Relaxed crystal structures

ReRu2GaSn4 (P-4n2), relaxed in r2SCAN:
{"group": "P-4n2", "cell": {"a": 6.247, "c": 14.953}, "sites": [["Ru", "2a", 0, 0, 0], ["Ru", "2d", 0, 0.5, 0.75], ["Ru", "4e", 0, 0, 0.3178], ["Re", "4h", 0, 0.5, 0.0842], ["Ga", "4f", 0.165, 0.335, 0.25], ["Sn", "8i", 0.2683, 0.1532, 0.4422], ["Sn", "8i", 0.3134, 0.3372, 0.6569]]}

ReRu2GaGe4 (P-4n2), relaxed in r2SCAN:
{"group": "P-4n2", "cell": {"a": 5.853, "c": 14.061}, "sites": [["Ru", "2a", 0, 0, 0], ["Ru", "2d", 0, 0.5, 0.75], ["Ru", "4e", 0, 0, 0.3264], ["Re", "4h", 0, 0.5, 0.0819], ["Ga", "4f", 0.1637, 0.3363, 0.25], ["Ge", "8i", 0.2689, 0.1516, 0.4446], ["Ge", "8i", 0.3146, 0.342, 0.6568]]}

Re2IrGaGe4 (P-4n2), relaxed in r2SCAN:
{"group": "P-4n2", "cell": {"a": 5.899, "c": 14.162}, "sites": [["Ir", "2a", 0, 0, 0], ["Ir", "2d", 0, 0.5, 0.75], ["Re", "4e", 0, 0, 0.3255], ["Re", "4h", 0, 0.5, 0.0813], ["Ga", "4f", 0.1619, 0.3381, 0.25], ["Ge", "8i", 0.2623, 0.1471, 0.4479], ["Ge", "8i", 0.3206, 0.3372, 0.6599]]}

RhIr2In4Ga (P-4n2), relaxed in PBEsol:
{"group": "P-4n2", "cell": {"a": 6.189, "c": 14.954}, "sites": [["Ir", "2a", 0, 0, 0], ["Ir", "2d", 0, 0.5, 0.75], ["Rh", "4e", 0, 0, 0.3172], ["Ir", "4h", 0, 0.5, 0.0889], ["Ga", "4f", 0.1748, 0.3252, 0.25], ["In", "8i", 0.2674, 0.1521, 0.4443], ["In", "8i", 0.3078, 0.3378, 0.6535]]}

ReOs2GaGe4 (P-4n2), relaxed in r2SCAN:
{"group": "P-4n2", "cell": {"a": 5.873, "c": 14.077}, "sites": [["Os", "2a", 0, 0, 0], ["Os", "2d", 0, 0.5, 0.75], ["Os", "4e", 0, 0, 0.3258], ["Re", "4h", 0, 0.5, 0.0817], ["Ga", "4f", 0.161, 0.339, 0.25], ["Ge", "8i", 0.2686, 0.1501, 0.4451], ["Ge", "8i", 0.3156, 0.3431, 0.6563]]}

ReOs2GaGe4 (Pnn2), relaxed in r2SCAN:
{"group": "Pnn2", "cell": {"a": 5.872, "b": 5.89, "c": 14.041}, "sites": [["Re", "2a", 0, 0, 0], ["Os", "2a", 0, 0, 0.3272], ["Os", "2a", 0, 0, 0.6721], ["Re", "2b", 0, 0.5, 0.7592], ["Os", "2b", 0, 0.5, 0.0798], ["Os", "2b", 0, 0.5, 0.416], ["Ga", "4c", 0.1571, 0.3255, 0.2424], ["Ge", "4c", 0.2996, 0.1496, 0.4317], ["Ge", "4c", 0.3486, 0.2465, 0.0457], ["Ge", "4c", 0.2987, 0.3518, 0.65], ["Ge", "4c", 0.1619, 0.1698, 0.8397]]}

TaRh2GaGe4 (P-4n2), relaxed in PBEsol:
{"group": "P-4n2", "cell": {"a": 5.913, "c": 14.423}, "sites": [["Rh", "2a", 0, 0, 0], ["Rh", "2d", 0, 0.5, 0.75], ["Rh", "4e", 0, 0, 0.3284], ["Ta", "4h", 0, 0.5, 0.0839], ["Ga", "4f", 0.1653, 0.3347, 0.25], ["Ge", "8i", 0.2613, 0.1515, 0.4478], ["Ge", "8i", 0.3056, 0.3423, 0.656]]}

Re2CoGaGe4 (Pnn2), relaxed in PBEsol:
{"group": "Pnn2", "cell": {"a": 5.816, "b": 5.719, "c": 14.039}, "sites": [["Re", "2a", 0, 0, 0], ["Co", "2a", 0, 0, 0.3355], ["Re", "2a", 0, 0, 0.6745], ["Co", "2b", 0, 0.5, 0.7554], ["Re", "2b", 0, 0.5, 0.0822], ["Re", "2b", 0, 0.5, 0.4146], ["Ga", "4c", 0.1504, 0.3121, 0.2463], ["Ge", "4c", 0.2851, 0.1508, 0.4348], ["Ge", "4c", 0.3513, 0.2525, 0.0436], ["Ge", "4c", 0.2857, 0.348, 0.6495], ["Ge", "4c", 0.1592, 0.1785, 0.8359]]}

Re2CoGaGe4 (P-4n2), relaxed in r2SCAN:
{"group": "P-4n2", "cell": {"a": 5.84, "c": 14.128}, "sites": [["Co", "2a", 0, 0, 0], ["Co", "2d", 0, 0.5, 0.75], ["Re", "4e", 0, 0, 0.3271], ["Re", "4h", 0, 0.5, 0.0828], ["Ga", "4f", 0.1624, 0.3376, 0.25], ["Ge", "8i", 0.2687, 0.1545, 0.4475], ["Ge", "8i", 0.3118, 0.3395, 0.6603]]}
